Relaxed structures from a DFT study of H2O2 adsorbed on bare amorphous InGaZnO4

They can include metastable forms and reference structures, such as a clean host or a free molecule. Learned potentials proposed many of the starting structures, and made any amorphous part.

A slab (Ga12H8In12O53Zn12), relaxed in r2SCAN+rVV10 with the first 49 atoms held:
97
Lattice="10.829 0 0 0.3179 10.7511 0 0 0 28" pbc="T T F"
H 6.159 1.301 5.038
H 9.985 6.903 5
O 6.706 1.677 5.732
H 1.831 8.44 5.737
O 10.09 6.826 5.95
H 6.772 5.285 6.134
O 8.868 9.608 6.05
O 2.513 8.651 6.381
H 3.297 10.146 6.561
Zn 3.717 7.121 6.902
Zn 6.086 3.032 7.03
O 6.423 4.947 6.963
O 2.601 5.678 7.016
In 7.698 0.346 7.124
Zn 0.766 6.134 7.088
Ga 9.493 8.29 7.071
O 3.888 10.652 7.162
O 5.386 7.717 7.442
O 4.489 2.702 8.114
O 0.259 7.92 8.051
O 1.716 3.176 8.243
Zn 1.709 9.127 8.236
Ga 4.83 9.322 8.173
O 7.258 2.042 8.269
In 2.622 1.39 8.402
H 9.552 5.044 8.396
O 10.501 5.272 8.447
O 8.415 7.617 8.45
O 6.345 10.305 8.376
In 3.377 4.463 8.578
In 6.727 6.307 8.645
O 9.246 10.389 8.787
O 0.994 0.127 8.881
O 3.435 8.629 9.243
In 5.629 1.426 9.6
O 8.09 4.944 9.619
O 4.987 5.459 9.582
Ga 10.218 0.599 9.681
O 9.913 2.411 9.734
Zn 8.079 2.971 9.749
In 10.23 7.105 9.838
In 7.68 9.351 9.783
In 0.573 3.853 9.89
O 3.678 0.929 10.12
O 2.184 5.177 10.183
Zn 4.381 7.154 10.381
O 6.287 7.765 10.385
O 6.467 2.804 10.964
Zn 2.419 8.977 10.968
O 6.562 0.066 11.004
O 0.619 8.401 10.997
O 10.439 5.522 11.192
O 8.845 8.283 11.169
Zn 5.705 4.559 11.311
O 1.487 2.466 11.411
Ga 8.698 5.007 11.422
O 9.98 0.272 11.531
Ga 2.905 1.269 11.772
O 3.219 7.321 11.908
Ga 7.125 7.544 12.142
Ga 10.217 9.229 12.087
In 2.371 5.403 12.22
O 7.165 5.683 12.17
O 9.028 3.42 12.3
O 2.879 10.259 12.295
In 10.645 2.021 12.621
In 6.374 1.144 12.693
O 4.287 4.651 12.679
O 4.361 1.781 12.762
O 5.776 8.387 13.219
Zn 3.898 8.522 13.292
O 8.336 7.922 13.566
Ga 4.706 3.291 13.83
O 1.272 4.743 13.845
O 6.54 2.892 13.936
O 10.734 9.598 13.865
O 1.361 1.513 14.012
Ga 8.284 3.391 14.029
Zn 2.003 10.447 14.068
O 7.476 10.627 14.226
Zn 9.018 0.083 14.403
O 9.379 1.931 14.373
Ga 6.883 8.921 14.621
O 2.592 8.748 14.739
O 4.271 0.126 14.843
O 8.875 4.974 14.8
Zn 0.864 8.088 14.829
Ga 8.584 6.851 15.051
In 1.942 3.086 15.225
Ga 10.755 5.079 15.158
H 4.324 0.964 15.371
O 3.925 2.921 15.407
O 10.453 6.888 15.441
O 5.08 9.835 15.744
H 4.27 9.279 15.8
O 7.355 7.8 15.987
O 0.527 3.915 16.365

A slab (Ga12H8In12O53Zn12), relaxed in r2SCAN+rVV10 with the first 49 atoms held:
97
Lattice="10.829 0 0 0.3179 10.7511 0 0 0 28" pbc="T T F"
H 6.159 1.301 5.038
H 9.985 6.903 5
O 6.706 1.677 5.732
H 1.831 8.44 5.737
O 10.09 6.826 5.95
H 6.772 5.285 6.134
O 8.868 9.608 6.05
O 2.513 8.651 6.381
H 3.297 10.146 6.561
Zn 3.717 7.121 6.902
Zn 6.086 3.032 7.03
O 6.423 4.947 6.963
O 2.601 5.678 7.016
In 7.698 0.346 7.124
Zn 0.766 6.134 7.088
Ga 9.493 8.29 7.071
O 3.888 10.652 7.162
O 5.386 7.717 7.442
O 4.489 2.702 8.114
O 0.259 7.92 8.051
O 1.716 3.176 8.243
Zn 1.709 9.127 8.236
Ga 4.83 9.322 8.173
O 7.258 2.042 8.269
In 2.622 1.39 8.402
H 9.552 5.044 8.396
O 10.501 5.272 8.447
O 8.415 7.617 8.45
O 6.345 10.305 8.376
In 3.377 4.463 8.578
In 6.727 6.307 8.645
O 9.246 10.389 8.787
O 0.994 0.127 8.881
O 3.435 8.629 9.243
In 5.629 1.426 9.6
O 8.09 4.944 9.619
O 4.987 5.459 9.582
Ga 10.218 0.599 9.681
O 9.913 2.411 9.734
Zn 8.079 2.971 9.749
In 10.23 7.105 9.838
In 7.68 9.351 9.783
In 0.573 3.853 9.89
O 3.678 0.929 10.12
O 2.184 5.177 10.183
Zn 4.381 7.154 10.381
O 6.287 7.765 10.385
O 6.467 2.804 10.964
Zn 2.419 8.977 10.968
O 0.603 8.441 10.942
O 6.551 0.059 11.008
O 10.429 5.532 11.195
O 8.818 8.299 11.218
Zn 5.686 4.549 11.289
O 1.502 2.454 11.409
Ga 8.701 4.984 11.418
O 9.98 0.301 11.511
Ga 2.93 1.263 11.806
O 3.24 7.313 11.924
Ga 7.104 7.488 12.093
Ga 10.236 9.276 12.076
In 2.369 5.391 12.231
O 7.156 5.647 12.163
O 9.031 3.41 12.305
O 2.895 10.247 12.289
In 10.662 2.005 12.638
O 4.266 4.577 12.608
In 6.439 1.207 12.66
O 4.377 1.691 12.885
O 5.782 8.335 13.291
Zn 3.861 8.465 13.392
O 8.306 7.779 13.579
Ga 4.708 3.287 13.85
O 1.222 4.67 13.801
O 10.708 9.604 13.825
O 6.555 2.916 13.933
O 1.412 1.488 13.991
Ga 8.303 3.368 14.039
Zn 1.886 10.387 13.996
O 7.528 10.681 14.204
O 9.414 1.943 14.383
Ga 7.084 8.966 14.417
O 2.546 8.759 14.742
Zn 9.1 0.134 14.831
O 8.883 4.93 14.862
Ga 8.705 6.768 15.023
Zn 0.767 8.265 15.079
In 1.976 3.04 15.223
Ga 10.815 5.026 15.179
O 3.922 3.331 15.44
O 10.482 6.821 15.508
O 7.596 7.998 16.034
O 0.549 3.85 16.383
H 8.268 8.601 16.468
O 9.458 9.858 16.481
O 10.889 9.55 16.653
H 10.921 9.307 17.587
